Relaxed surfaces of Ga2NiO4 (P21/m)

Miller indices refer to the conventional cell with roughly a = 16.4 Å, b = 3.0 Å, c = 5.8 Å, beta = 100.3°. A slab's termination, or an adsorbate's site, needn't be the most stable one. Unless it was free, the lattice is the bulk crystal's, which may come from another functional.

A (11-2) slab (40 Ga, 20 Ni and 80 O atoms), relaxed in r2SCAN+U:
140
Lattice="8.376 0 0 4.1776 16.2267 0 0 0 24.4418" pbc="T T F"
O 2.52 4.884 7.745
O 10.911 13.411 7.712
O 4.657 3.006 7.78
O 8.8 15.319 7.75
O 0.814 2.968 7.942
O 4.798 11.232 7.947
O 7.151 13.346 7.867
O 2.881 9.289 8.03
O 6.905 0.699 8.05
Ga 2.747 3.01 8.128
O 4.88 6.544 8.056
Ni 2.855 6.842 8.134
O 9.138 6.966 8.096
O 7.004 8.948 8.071
Ni 9.091 9.155 8.059
Ni 5.007 9.273 8.129
O 9.371 11.31 8.09
Ga 9.059 13.363 8.082
Ga 6.913 15.285 8.09
O 3.018 1.043 8.168
Ga 5.009 0.976 8.235
Ga 9.069 4.927 8.16
O 7.128 5.009 8.219
Ni 7.006 7.016 8.151
Ga 2.93 11.315 8.158
O 5.027 15.277 8.218
Ga 5.194 4.694 8.313
Ga 11.523 15.062 8.293
Ga 6.082 12.198 8.866
Ga 8.185 1.807 8.963
O 7.084 2.889 10.035
O 2.812 2.984 10.026
O 9.065 13.203 9.966
O 4.831 0.975 10.105
O 9.059 5.017 10.123
Ni 4.902 6.936 10.145
O 2.821 7.104 10.111
O 4.941 8.947 10.097
Ni 2.883 9.128 10.136
Ni 6.98 9.14 10.094
O 9.109 9.289 10.092
O 7.108 11.202 10.12
O 11.128 11.209 10.08
Ga 9.11 11.289 10.104
O 5.043 13.196 10.056
O 6.969 15.334 10.085
O 5.196 4.903 10.235
O 7.064 6.94 10.217
Ni 9.159 7.08 10.202
Ga 5.017 15.137 10.221
O 11.484 15.119 10.177
O 0.885 0.939 10.265
Ga 2.918 1.108 10.304
Ga 7.142 4.843 10.293
Ga 5.977 1.935 11.142
Ga 3.889 12.234 11.089
Ga 8.14 14.276 11.088
Ga 1.87 4.024 11.163
Ni 4.862 9.138 12.141
O 8.949 11.242 12.102
Ga 11.135 15.102 12.066
O 2.679 1.04 12.193
O 9.085 3.027 12.209
O 6.931 4.986 12.221
Ni 2.775 7.016 12.182
O 9.076 7.194 12.231
O 2.829 9.014 12.207
O 6.973 9.32 12.185
O 4.974 11.222 12.217
Ga 6.963 11.357 12.168
O 11.197 13.182 12.229
O 6.989 13.284 12.161
O 9.227 15.168 12.244
O 4.824 15.301 12.185
O 7.082 0.907 12.253
O 4.917 2.924 12.276
Ga 4.942 4.851 12.269
O 2.956 4.966 12.336
O 4.932 6.888 12.253
Ni 7.044 7.07 12.296
Ni 9.131 9.192 12.256
Ga 0.771 1.107 12.372
Ga 3.766 1.932 13.349
Ga 8.017 3.975 13.349
Ga 10.036 12.184 13.275
Ga 5.929 14.273 13.296
Ga 4.764 11.365 14.145
Ga 8.988 15.101 14.133
Ga 6.889 1.072 14.217
Ni 2.747 9.128 14.235
O 4.841 9.269 14.221
O 6.71 11.305 14.203
O 11.021 15.269 14.173
O 0.422 1.09 14.26
Ga 2.796 4.919 14.333
O 4.798 5.006 14.317
O 2.796 6.919 14.346
Ni 4.925 7.068 14.344
Ni 9.023 7.08 14.302
O 6.965 7.261 14.34
O 9.084 9.104 14.326
Ni 7.003 9.272 14.292
O 11.223 11.192 14.315
O 7.074 15.234 14.332
O 4.937 0.874 14.353
O 6.863 3.013 14.381
O 9.154 4.999 14.358
O 9.094 13.225 14.411
O 4.822 13.319 14.403
O 2.841 3.005 14.471
Ga 3.721 14.402 15.475
Ga 5.823 4.01 15.572
Ga 0.383 1.146 16.145
Ga 6.712 11.514 16.125
O 6.879 0.931 16.22
O 4.777 11.199 16.218
Ga 6.897 15.233 16.202
Ga 4.992 0.924 16.348
O 2.535 4.898 16.348
Ga 8.976 4.893 16.28
Ni 6.899 6.935 16.308
O 2.768 9.243 16.341
Ni 4.9 9.193 16.287
Ni 9.051 9.366 16.304
Ga 11.212 11.281 16.278
Ga 9.159 13.198 16.31
O 8.888 15.165 16.27
Ga 2.847 2.845 16.356
O 9.025 6.919 16.408
Ni 2.815 7.054 16.378
O 4.901 7.261 16.366
O 7.026 9.664 16.382
O 5.001 15.509 16.387
O 7.108 4.977 16.491
O 11.092 13.24 16.496
O 4.755 2.862 16.571
O 3.106 0.889 16.687
O 0.995 2.797 16.725
O 9.385 11.324 16.692
O 7.249 13.202 16.657

A (100) slab (8 Ga, 4 Ni and 16 O atoms), relaxed in r2SCAN+U:
28
Lattice="3.0178 0 0 0 5.8077 0 0 0 28.3642" pbc="T T F"
O 0.754 1.991 7.017
O 0.754 5.279 7.02
Ga 2.263 0.731 7.266
Ga 0.754 3.635 7.908
O 2.263 3.632 8.983
O 2.263 0.726 9.158
Ga 0.754 0.724 10.178
Ga 2.263 3.631 10.962
O 0.754 2.329 11.077
O 0.754 4.931 11.084
O 2.263 3.64 13.001
Ni 0.754 2.122 13.132
Ni 0.754 5.115 13.149
O 2.263 0.691 13.22
O 0.754 2.198 15.144
Ni 2.263 0.766 15.233
Ni 2.263 3.582 15.215
O 0.754 5.057 15.363
O 2.263 0.56 17.288
O 2.263 3.766 17.28
Ga 0.754 5.066 17.403
Ga 2.263 2.165 18.186
O 0.754 2.161 19.206
O 0.754 5.061 19.381
Ga 2.263 5.062 20.457
Ga 0.754 2.159 21.098
O 2.263 0.898 21.347
O 2.263 3.418 21.345
